Relaxed structures: Cmcm HfGe2(010) on R-3c InF3(10-14)

6 cells of HfGe2(010) on 2 of InF3(10-14), with [101] along [1-210]; the film is strained by −3.4% and −4.7% in the plane and +4.1% along its normal. The learned potential PET-MAD placed the film on the substrate, for up to three pairs of terminations. DFT then relaxed up to 6 Å on each side of the interface, with the rest of the substrate held and the rest of the film rigid, and the same atoms of each slab alone.

The interface (84 F, 48 Ge, 24 Hf and 28 In atoms), relaxed in r2SCAN+rVV10:
184
Lattice="5.0827 0 0 0 15.343 0 0 0 48" pbc="T T F"
F 1.116 3.408 6.597
F 3.954 7.295 6.635
F 1.116 11.08 6.597
F 3.954 14.966 6.635
In 0.065 2.79 8.102
In 5.019 6.635 8.113
In 0.065 10.462 8.102
In 5.019 14.307 8.113
F 0.828 0.858 8.231
F 4.273 4.696 8.207
F 0.828 8.529 8.231
F 4.273 12.367 8.207
F 3.441 2.084 9.02
F 1.65 5.92 9.019
F 3.441 9.755 9.02
F 1.65 13.592 9.019
F 0.933 3.143 9.957
F 4.158 6.971 9.972
F 0.933 10.815 9.957
F 4.158 14.642 9.972
F 1.75 0.426 10.948
In 2.567 2.33 10.925
F 3.331 4.262 10.942
In 2.513 6.166 10.927
F 1.75 8.097 10.948
In 2.567 10.002 10.925
F 3.331 11.933 10.942
In 2.513 13.838 10.927
F 4.245 1.588 11.869
F 0.838 5.421 11.869
F 4.245 9.259 11.869
F 0.838 13.093 11.869
F 1.673 2.641 12.783
F 3.409 6.476 12.783
F 1.673 10.312 12.783
F 3.409 14.148 12.783
In 0 1.873 13.751
F 4.277 3.791 13.751
In 0 5.709 13.751
F 0.805 7.627 13.751
In 0 9.544 13.751
F 4.277 11.462 13.751
In 0 13.38 13.751
F 0.805 15.298 13.751
F 3.409 1.105 14.719
F 1.673 4.941 14.719
F 3.409 8.777 14.719
F 1.673 12.612 14.719
F 0.868 2.172 15.617
F 4.215 6.008 15.617
F 0.868 9.844 15.617
F 4.215 13.68 15.617
In 2.541 1.405 16.585
F 3.347 3.323 16.585
In 2.541 5.24 16.585
F 1.736 7.158 16.585
In 2.541 9.076 16.585
F 3.347 10.994 16.585
In 2.541 12.912 16.585
F 1.736 14.83 16.585
F 4.215 0.637 17.554
F 0.868 4.473 17.554
F 4.215 8.308 17.554
F 0.868 12.144 17.554
F 1.673 1.704 18.452
F 3.409 5.54 18.452
F 1.673 9.376 18.452
F 3.409 13.211 18.452
In 0 0.936 19.42
F 4.277 2.854 19.42
In 0 4.772 19.42
F 0.805 6.69 19.42
In 0 8.608 19.42
F 4.277 10.526 19.42
In 0 12.444 19.42
F 0.805 14.362 19.42
F 3.409 0.169 20.388
F 1.673 4.004 20.388
F 3.409 7.84 20.388
F 1.673 11.676 20.388
F 0.896 1.268 21.248
F 4.19 5.114 21.267
F 0.802 8.888 21.312
F 4.171 12.722 21.264
F 3.274 10.046 22.116
In 2.595 0.565 22.221
F 3.402 2.47 22.206
In 2.512 8.138 22.211
In 2.548 4.337 22.286
F 1.711 6.233 22.267
In 2.501 11.961 22.289
F 1.723 13.958 22.328
F 4.114 7.348 23.311
F 4.227 15.279 23.269
F 0.893 3.695 23.368
F 1.01 11.315 23.559
F 1.638 0.865 24.005
F 3.503 12.554 23.977
F 1.64 8.374 24.073
F 3.444 4.582 24.17
In 0.611 14.425 24.564
F 4.041 9.93 24.688
In 4.921 8.13 25.027
In 0.074 3.896 25.326
In 4.921 11.793 25.434
F 0.462 6.435 26.038
F 3.297 2.104 26.316
F 0.823 0.682 26.44
F 3.283 7.978 26.37
F 2.337 12.461 26.358
F 0.879 9.362 26.454
F 4.107 14.303 26.846
Ge 2.941 5.139 27.611
Hf 0.404 5.194 28.076
Hf 3.063 12.894 28.13
Hf 0.282 0.063 28.216
Hf 2.912 2.571 28.154
Hf 0.473 10.282 28.236
Hf 2.989 7.678 28.362
Ge 3.018 10.305 28.755
Ge 0.352 2.67 28.955
Ge 0.45 7.691 29.03
Ge 0.527 12.847 29.015
Ge 2.829 0.069 29.094
Ge 1.801 4.017 30.462
Ge 4.106 6.321 30.491
Ge 1.736 9.057 30.679
Ge 4.205 11.536 30.679
Ge 4.212 1.346 30.754
Ge 1.649 14.147 30.854
Hf 1.668 1.41 31.493
Hf 4.307 3.883 31.509
Hf 1.599 6.469 31.503
Hf 4.257 8.961 31.494
Hf 1.67 11.582 31.521
Hf 4.202 14.117 31.519
Ge 0.41 0.069 33.702
Ge 2.952 0.068 33.7
Ge 0.411 2.625 33.7
Ge 2.952 2.626 33.702
Ge 0.41 5.183 33.702
Ge 2.952 5.182 33.7
Ge 0.411 7.739 33.7
Ge 2.952 7.74 33.702
Ge 0.41 10.298 33.702
Ge 2.952 10.297 33.7
Ge 0.411 12.854 33.7
Ge 2.952 12.855 33.702
Hf 4.219 1.35 35.895
Hf 1.678 3.907 35.895
Hf 4.219 6.464 35.895
Hf 1.678 9.021 35.895
Hf 4.219 11.578 35.895
Hf 1.678 14.136 35.895
Ge 1.678 1.35 36.712
Ge 4.219 3.907 36.712
Ge 1.678 6.464 36.712
Ge 4.219 9.021 36.712
Ge 1.678 11.579 36.712
Ge 4.219 14.136 36.712
Ge 0.411 0.065 38.533
Ge 2.953 2.622 38.533
Ge 0.411 5.179 38.533
Ge 2.953 7.736 38.533
Ge 0.411 10.293 38.533
Ge 2.953 12.851 38.533
Hf 2.953 0.065 39.099
Hf 0.411 2.622 39.099
Hf 2.953 5.179 39.099
Hf 0.411 7.737 39.099
Hf 2.953 10.294 39.099
Hf 0.411 12.851 39.099
Ge 4.223 1.349 41.412
Ge 1.681 1.351 41.4
Ge 1.682 3.906 41.412
Ge 4.222 3.908 41.4
Ge 1.681 6.465 41.4
Ge 4.223 6.463 41.412
Ge 1.682 9.02 41.412
Ge 4.222 9.023 41.4
Ge 1.681 11.58 41.4
Ge 4.223 11.578 41.412
Ge 1.682 14.135 41.412
Ge 4.222 14.137 41.4

The strained slab of Cmcm HfGe2(010) alone (48 Ge and 24 Hf atoms), relaxed in r2SCAN+rVV10:
72
Lattice="5.0827 0 0 0 15.343 0 0 0 28" pbc="T T F"
Ge 0.502 2.812 7.047
Ge 0.483 7.925 7.049
Ge 0.493 13.04 7.069
Hf 0.493 5.368 7.933
Hf 0.495 0.258 7.95
Hf 3.042 2.808 7.959
Hf 3.026 7.93 7.959
Hf 0.492 10.479 7.951
Hf 3.035 13.041 7.969
Ge 3.036 0.254 8.613
Ge 3.035 5.369 8.597
Ge 3.034 10.484 8.613
Ge 4.452 1.678 10.08
Ge 1.62 3.948 10.073
Ge 4.45 6.79 10.073
Ge 1.617 9.06 10.081
Ge 4.452 11.905 10.084
Ge 1.617 14.177 10.083
Hf 1.85 1.447 11.067
Hf 4.223 4.179 11.067
Hf 1.847 6.56 11.067
Hf 4.22 9.292 11.067
Hf 1.85 11.674 11.068
Hf 4.22 14.408 11.067
Ge 0.493 0.255 13.259
Ge 3.036 0.254 13.257
Ge 0.494 2.812 13.257
Ge 3.035 2.813 13.259
Ge 0.493 5.37 13.259
Ge 3.036 5.369 13.257
Ge 0.494 7.926 13.257
Ge 3.035 7.927 13.259
Ge 0.493 10.484 13.259
Ge 3.036 10.483 13.257
Ge 0.494 13.04 13.257
Ge 3.035 13.041 13.259
Hf 4.302 1.536 15.452
Hf 1.761 4.093 15.452
Hf 4.302 6.65 15.452
Hf 1.761 9.207 15.452
Hf 4.302 11.765 15.452
Hf 1.761 14.322 15.452
Ge 1.761 1.536 16.269
Ge 4.302 4.094 16.269
Ge 1.761 6.651 16.269
Ge 4.302 9.208 16.269
Ge 1.761 11.765 16.269
Ge 4.302 14.322 16.269
Ge 0.494 0.251 18.09
Ge 3.036 2.808 18.09
Ge 0.494 5.366 18.09
Ge 3.036 7.923 18.09
Ge 0.494 10.48 18.09
Ge 3.036 13.037 18.09
Hf 3.036 0.252 18.656
Hf 0.494 2.809 18.656
Hf 3.036 5.366 18.656
Hf 0.494 7.923 18.656
Hf 3.036 10.48 18.656
Hf 0.494 13.037 18.656
Ge 1.764 1.537 20.957
Ge 4.307 1.535 20.969
Ge 1.765 4.093 20.969
Ge 4.305 4.095 20.957
Ge 4.307 6.65 20.969
Ge 1.764 6.652 20.957
Ge 1.765 9.207 20.969
Ge 4.305 9.209 20.957
Ge 1.764 11.766 20.957
Ge 4.307 11.764 20.969
Ge 1.765 14.321 20.969
Ge 4.305 14.323 20.957

The interface (84 F, 48 Ge, 24 Hf and 28 In atoms), relaxed in r2SCAN+rVV10:
184
Lattice="5.0827 0 0 0 15.343 0 0 0 48" pbc="T T F"
F 1.116 3.408 6.947
F 1.116 11.08 6.947
F 3.954 7.295 6.984
F 3.954 14.966 6.984
In 0.065 2.79 8.451
In 5.019 6.635 8.462
In 0.065 10.462 8.451
In 5.019 14.307 8.462
F 0.828 0.858 8.581
F 4.273 4.696 8.556
F 0.828 8.529 8.581
F 4.273 12.367 8.556
F 3.441 2.084 9.369
F 1.65 5.92 9.368
F 3.441 9.755 9.369
F 1.65 13.592 9.368
F 0.933 3.143 10.306
F 4.158 6.971 10.321
F 0.933 10.815 10.306
F 4.158 14.642 10.321
F 1.75 0.426 11.297
In 2.567 2.33 11.274
F 3.331 4.262 11.292
In 2.513 6.166 11.276
F 1.75 8.097 11.297
In 2.567 10.002 11.274
F 3.331 11.933 11.292
In 2.513 13.838 11.276
F 4.245 1.588 12.219
F 0.838 5.421 12.219
F 4.245 9.259 12.219
F 0.838 13.093 12.219
F 1.673 2.641 13.132
F 3.409 6.476 13.132
F 1.673 10.312 13.132
F 3.409 14.148 13.132
In 0 1.873 14.1
F 4.277 3.791 14.1
In 0 5.709 14.1
F 0.805 7.627 14.1
In 0 9.544 14.1
F 4.277 11.462 14.1
In 0 13.38 14.1
F 0.805 15.298 14.1
F 3.409 1.105 15.068
F 1.673 4.941 15.068
F 3.409 8.777 15.068
F 1.673 12.612 15.068
F 0.868 2.172 15.967
F 4.215 6.008 15.967
F 0.868 9.844 15.967
F 4.215 13.68 15.967
In 2.541 1.405 16.935
F 3.347 3.323 16.935
In 2.541 5.24 16.935
F 1.736 7.158 16.935
In 2.541 9.076 16.935
F 3.347 10.994 16.935
In 2.541 12.912 16.935
F 1.736 14.83 16.935
F 4.215 0.637 17.903
F 0.868 4.473 17.903
F 4.215 8.308 17.903
F 0.868 12.144 17.903
F 1.673 1.704 18.801
F 3.409 5.54 18.801
F 1.673 9.376 18.801
F 3.409 13.211 18.801
In 0 0.936 19.769
F 4.277 2.854 19.769
In 0 4.772 19.769
F 0.805 6.69 19.769
In 0 8.608 19.769
F 4.277 10.526 19.769
In 0 12.444 19.769
F 0.805 14.362 19.769
F 3.409 0.169 20.737
F 1.673 4.004 20.737
F 3.409 7.84 20.737
F 1.673 11.676 20.737
F 0.857 1.221 21.62
F 4.242 5.058 21.646
F 0.844 8.912 21.619
F 4.227 12.725 21.647
F 1.766 6.208 22.496
F 1.774 13.887 22.532
In 2.543 0.47 22.58
F 3.347 2.381 22.572
In 2.571 4.306 22.61
In 2.519 8.139 22.571
F 3.327 10.05 22.577
In 2.554 11.972 22.619
F 0.933 3.55 23.628
F 0.907 11.236 23.644
F 4.016 7.337 23.762
F 4.037 15.022 23.796
F 1.489 0.859 24.295
F 1.456 8.517 24.281
F 3.452 4.561 24.503
F 3.417 12.239 24.523
F 0.872 5.845 25.106
F 0.863 13.481 25.173
F 4.284 9.68 25.328
F 4.368 2.011 25.369
In 0.05 0.049 25.51
In 0.121 3.921 25.485
In 5.077 7.728 25.486
In 0.066 11.566 25.505
F 1.945 2.684 26.291
F 1.757 10.213 26.263
F 2.604 7.577 26.421
F 2.474 15.28 26.458
Ge 4.907 4.835 28.046
Ge 2.397 2.519 28.116
Ge 4.985 7.483 28.125
Ge 2.232 10.191 28.091
Ge 4.942 12.479 28.115
Ge 2.396 7.405 28.228
Ge 5.008 15.163 28.162
Ge 2.375 4.951 28.319
Ge 2.498 15.072 28.269
Ge 4.936 2.334 28.375
Ge 4.674 9.998 28.414
Ge 2.46 12.575 28.361
Hf 1.139 8.769 30.323
Hf 3.679 1.093 30.409
Hf 3.746 6.218 30.375
Hf 1.088 13.862 30.386
Hf 1.083 3.675 30.469
Hf 3.73 11.373 30.582
Ge 1.133 1.094 31.197
Ge 3.639 3.671 31.199
Ge 1.184 6.229 31.192
Ge 3.684 8.773 31.183
Ge 1.178 11.311 31.2
Ge 3.65 13.917 31.209
Ge 2.412 2.373 32.969
Ge 4.954 4.931 32.969
Ge 2.412 7.488 32.969
Ge 4.954 10.045 32.969
Ge 2.412 12.602 32.969
Ge 4.954 15.159 32.969
Hf 4.954 2.374 33.788
Hf 2.413 4.931 33.788
Hf 4.954 7.489 33.788
Hf 2.413 10.046 33.788
Hf 4.954 12.603 33.788
Hf 2.413 15.16 33.788
Ge 1.143 1.095 35.98
Ge 3.683 1.096 35.982
Ge 1.142 3.654 35.982
Ge 3.684 3.652 35.98
Ge 1.143 6.21 35.98
Ge 3.683 6.211 35.982
Ge 1.142 8.768 35.982
Ge 3.684 8.767 35.98
Ge 1.143 11.324 35.98
Ge 3.683 11.325 35.982
Ge 1.142 13.882 35.982
Ge 3.684 13.881 35.98
Hf 2.411 2.373 38.171
Hf 4.952 4.93 38.171
Hf 2.411 7.487 38.171
Hf 4.952 10.045 38.171
Hf 2.411 12.602 38.171
Hf 4.952 15.159 38.171
Ge 4.951 2.375 38.956
Ge 2.41 4.932 38.956
Ge 4.951 7.489 38.956
Ge 2.41 10.046 38.956
Ge 4.951 12.604 38.956
Ge 2.41 15.161 38.956
Hf 1.139 1.095 40.964
Ge 3.681 1.094 41.016
Ge 1.139 3.651 41.016
Hf 3.681 3.653 40.964
Hf 1.139 6.21 40.964
Ge 3.681 6.208 41.016
Ge 1.139 8.765 41.016
Hf 3.681 8.767 40.964
Hf 1.139 11.324 40.964
Ge 3.681 11.322 41.016
Ge 1.139 13.879 41.016
Hf 3.681 13.881 40.964

The strained slab of Cmcm HfGe2(010) alone (48 Ge and 24 Hf atoms), relaxed in r2SCAN+rVV10:
72
Lattice="5.0827 0 0 0 15.343 0 0 0 25.92" pbc="T T F"
Ge 5.057 2.35 6.481
Ge 2.515 4.908 6.482
Ge 5.057 7.465 6.485
Ge 2.515 10.023 6.478
Ge 5.057 12.58 6.481
Ge 2.515 15.136 6.479
Ge 2.515 2.35 6.577
Ge 5.057 4.908 6.582
Ge 2.515 7.465 6.576
Ge 5.057 10.023 6.584
Ge 2.515 12.579 6.578
Ge 5.056 15.136 6.584
Hf 3.785 1.071 8.885
Hf 1.244 3.629 8.886
Hf 3.785 6.186 8.886
Hf 1.244 8.743 8.886
Hf 3.786 11.3 8.886
Hf 1.244 13.857 8.886
Ge 1.244 1.072 9.47
Ge 3.785 3.628 9.47
Ge 1.244 6.186 9.47
Ge 3.786 8.743 9.47
Ge 1.244 11.3 9.47
Ge 3.785 13.857 9.47
Ge 2.515 2.35 11.293
Ge 5.056 4.907 11.293
Ge 2.515 7.464 11.293
Ge 5.056 10.021 11.293
Ge 2.515 12.578 11.293
Ge 5.056 15.136 11.293
Hf 5.057 2.351 12.113
Hf 2.515 4.908 12.113
Hf 5.057 7.465 12.113
Hf 2.515 10.022 12.113
Hf 5.057 12.579 12.113
Hf 2.515 15.136 12.113
Ge 1.245 1.072 14.304
Ge 3.785 1.073 14.306
Ge 1.244 3.63 14.306
Ge 3.786 3.629 14.304
Ge 1.245 6.186 14.304
Ge 3.785 6.187 14.306
Ge 1.244 8.744 14.306
Ge 3.786 8.743 14.304
Ge 1.245 11.3 14.304
Ge 3.785 11.301 14.306
Ge 1.244 13.858 14.306
Ge 3.786 13.857 14.304
Hf 2.513 2.349 16.495
Hf 5.054 4.907 16.495
Hf 2.513 7.464 16.495
Hf 5.054 10.021 16.495
Hf 2.513 12.578 16.495
Hf 5.054 15.135 16.495
Ge 5.053 2.351 17.28
Ge 2.512 4.908 17.28
Ge 5.053 7.465 17.28
Ge 2.512 10.023 17.28
Ge 5.053 12.58 17.28
Ge 2.512 15.137 17.28
Hf 1.242 1.072 19.288
Ge 3.783 1.07 19.34
Ge 1.242 3.627 19.34
Hf 3.783 3.629 19.288
Hf 1.242 6.186 19.288
Ge 3.783 6.184 19.34
Ge 1.242 8.741 19.34
Hf 3.783 8.743 19.288
Hf 1.242 11.3 19.288
Ge 3.783 11.299 19.34
Ge 1.242 13.856 19.34
Hf 3.783 13.858 19.288
